Relaxed structures from a DFT study of a vacancy of Ge next to interstitial H in Ge (Fd-3m); at the measured lattice

They can include metastable forms, forms that only their symmetry keeps from distorting, and reference structures, such as a clean host or a free molecule. Many lattices were held, and may come from another functional. Learned potentials proposed many of the starting structures, and made any amorphous part.

A supercell with the defect (215 Ge and 1 H atoms, charge -3), relaxed in r2SCAN:
216
Lattice="-16.9712 0.0001 0 -0.0001 16.9732 0 0 0 -16.9735" pbc="T T T"
Ge -16.271 0.696 -16.261
Ge -10.613 0.701 -16.262
Ge -4.945 0.701 -16.261
Ge -13.445 3.538 -16.259
Ge -7.779 3.535 -16.266
Ge -2.125 3.535 -16.267
Ge -10.613 6.37 -16.261
Ge -4.95 6.365 -16.265
Ge -7.779 9.19 -16.267
Ge -10.618 12.016 -16.261
Ge -13.45 14.837 -16.261
Ge -7.777 14.842 -16.259
Ge -16.287 6.385 -16.243
Ge -13.471 9.214 -16.232
Ge -2.13 9.186 -16.225
Ge -16.278 12.009 -16.204
Ge -4.93 12 -16.243
Ge -2.102 14.816 -16.232
Ge -6.363 2.12 -14.851
Ge -9.195 4.952 -14.851
Ge -12.039 7.779 -14.852
Ge -3.536 16.249 -14.852
Ge -12.029 2.118 -14.849
Ge -0.708 2.122 -14.848
Ge -14.852 4.966 -14.849
Ge -3.526 4.958 -14.848
Ge -6.357 7.789 -14.848
Ge -0.652 7.841 -14.793
Ge -14.96 10.51 -14.764
Ge -9.193 10.607 -14.848
Ge -3.475 10.663 -14.793
Ge -0.806 13.327 -14.764
Ge -12.043 13.417 -14.84
Ge -6.349 13.435 -14.849
Ge -14.87 16.244 -14.84
Ge -9.197 16.258 -14.849
Ge -2.127 6.397 -13.451
Ge -4.918 9.188 -13.451
Ge -13.48 11.983 -13.454
Ge -16.304 14.808 -13.454
Ge -13.449 0.697 -13.437
Ge -7.781 0.703 -13.436
Ge -2.122 0.695 -13.435
Ge -16.273 3.549 -13.433
Ge -10.611 3.534 -13.436
Ge -4.949 3.539 -13.44
Ge -13.456 6.383 -13.415
Ge -7.776 6.366 -13.44
Ge -10.62 9.193 -13.435
Ge -7.766 12.014 -13.433
Ge -10.618 14.838 -13.437
Ge -4.932 14.831 -13.416
Ge -16.566 9.404 -13.173
Ge -1.911 11.721 -13.174
Ge -14.931 7.843 -12.106
Ge -3.473 13.356 -12.106
Ge -14.855 2.126 -12.026
Ge -9.187 2.128 -12.026
Ge -3.529 2.125 -12.025
Ge -12.026 4.957 -12.031
Ge -6.348 4.966 -12.021
Ge -0.706 4.985 -12.028
Ge -9.189 7.786 -12.025
Ge -3.465 7.85 -11.991
Ge -12.04 10.608 -12.02
Ge -6.33 10.61 -12.028
Ge -14.839 13.448 -12.029
Ge -9.189 13.432 -12.026
Ge -0.708 16.247 -12.02
Ge -12.015 16.272 -12.022
Ge -6.358 16.261 -12.031
H -0.129 11.188 -11.352
Ge -1.862 9.453 -10.952
Ge -16.271 0.703 -10.612
Ge -10.601 0.713 -10.609
Ge -4.948 0.705 -10.611
Ge -13.439 3.54 -10.608
Ge -7.769 3.545 -10.617
Ge -2.115 3.552 -10.619
Ge -16.259 6.407 -10.61
Ge -10.609 6.367 -10.611
Ge -4.915 6.4 -10.638
Ge -13.47 9.169 -10.635
Ge -7.762 9.2 -10.618
Ge -10.611 12.016 -10.612
Ge -4.908 12.027 -10.61
Ge -7.774 14.848 -10.608
Ge -2.146 14.817 -10.635
Ge -13.43 14.857 -10.614
Ge -16.186 12.101 -10.509
Ge -0.78 7.869 -9.312
Ge -3.446 10.536 -9.313
Ge -12.021 2.126 -9.197
Ge -6.356 2.13 -9.2
Ge -0.709 2.129 -9.2
Ge -14.863 4.963 -9.21
Ge -9.185 4.958 -9.2
Ge -3.525 4.975 -9.203
Ge -12.034 7.786 -9.208
Ge -6.34 7.79 -9.203
Ge -14.822 10.602 -9.166
Ge -9.186 10.607 -9.2
Ge -12.019 13.437 -9.194
Ge -6.352 13.424 -9.21
Ge -0.714 13.465 -9.166
Ge -14.85 16.268 -9.194
Ge -9.188 16.267 -9.197
Ge -3.529 16.254 -9.208
Ge -13.436 0.709 -7.779
Ge -7.773 0.71 -7.783
Ge -2.124 0.704 -7.787
Ge -16.264 3.543 -7.782
Ge -10.605 3.541 -7.783
Ge -4.939 3.549 -7.792
Ge -13.443 6.364 -7.787
Ge -7.766 6.376 -7.792
Ge -2.089 6.405 -7.821
Ge -16.293 9.171 -7.815
Ge -10.61 9.191 -7.787
Ge -4.909 9.227 -7.821
Ge -13.419 12.017 -7.762
Ge -7.772 12.022 -7.783
Ge -2.144 11.994 -7.815
Ge -4.951 14.844 -7.787
Ge -16.27 14.868 -7.762
Ge -10.605 14.851 -7.779
Ge -14.853 2.125 -6.366
Ge -9.19 2.124 -6.368
Ge -3.533 2.128 -6.373
Ge -12.023 4.956 -6.37
Ge -6.356 4.959 -6.373
Ge -0.714 4.968 -6.383
Ge -14.863 7.786 -6.381
Ge -9.187 7.782 -6.373
Ge -3.529 7.786 -6.394
Ge -12.008 10.607 -6.352
Ge -6.347 10.601 -6.383
Ge -0.706 10.61 -6.387
Ge -14.851 13.436 -6.362
Ge -9.19 13.434 -6.366
Ge -3.529 13.424 -6.381
Ge -12.023 16.265 -6.363
Ge -6.359 16.264 -6.37
Ge -0.708 16.28 -6.352
Ge -4.946 0.707 -4.954
Ge -13.437 3.538 -4.95
Ge -7.774 3.54 -4.955
Ge -2.115 3.544 -4.96
Ge -16.267 6.366 -4.954
Ge -10.607 6.369 -4.954
Ge -4.939 6.376 -4.963
Ge -13.446 9.19 -4.954
Ge -7.771 9.2 -4.96
Ge -2.12 9.195 -4.962
Ge -16.272 12.015 -4.952
Ge -4.949 12.02 -4.955
Ge -7.777 14.85 -4.951
Ge -2.125 14.842 -4.954
Ge -16.265 0.714 -4.937
Ge -10.607 0.707 -4.949
Ge -10.6 12.022 -4.937
Ge -13.439 14.848 -4.944
Ge -12.024 2.121 -3.534
Ge -6.362 2.123 -3.539
Ge -0.712 2.129 -3.532
Ge -14.852 4.954 -3.535
Ge -9.192 4.953 -3.539
Ge -3.532 4.956 -3.544
Ge -12.025 7.78 -3.537
Ge -6.359 7.783 -3.544
Ge -0.707 7.785 -3.537
Ge -14.856 10.604 -3.531
Ge -9.186 10.604 -3.532
Ge -3.53 10.608 -3.537
Ge -12.028 13.43 -3.527
Ge -6.361 13.434 -3.535
Ge -0.712 13.431 -3.531
Ge -14.857 16.259 -3.527
Ge -9.194 16.263 -3.534
Ge -3.536 16.262 -3.537
Ge -13.441 0.702 -2.115
Ge -7.778 0.704 -2.12
Ge -2.119 0.7 -2.119
Ge -16.269 3.538 -2.116
Ge -10.61 3.537 -2.119
Ge -4.947 3.538 -2.124
Ge -13.444 6.369 -2.115
Ge -7.777 6.368 -2.124
Ge -2.124 6.367 -2.118
Ge -16.274 9.195 -2.105
Ge -10.615 9.197 -2.119
Ge -4.949 9.191 -2.118
Ge -13.446 12.018 -2.107
Ge -7.777 12.018 -2.116
Ge -2.12 12.013 -2.105
Ge -16.269 14.841 -2.107
Ge -10.612 14.847 -2.115
Ge -4.946 14.843 -2.115
Ge -14.855 2.119 -0.701
Ge -9.195 2.119 -0.705
Ge -3.535 2.119 -0.709
Ge -12.025 4.952 -0.704
Ge -6.362 4.953 -0.709
Ge -0.702 4.96 -0.699
Ge -14.853 7.781 -0.691
Ge -9.196 7.78 -0.709
Ge -3.526 7.789 -0.697
Ge -12.037 10.595 -0.693
Ge -6.355 10.613 -0.699
Ge -0.712 10.604 -0.675
Ge -14.877 13.411 -0.682
Ge -9.195 13.432 -0.701
Ge -3.535 13.434 -0.691
Ge -12.031 16.257 -0.698
Ge -6.363 16.262 -0.704
Ge -0.721 16.251 -0.693
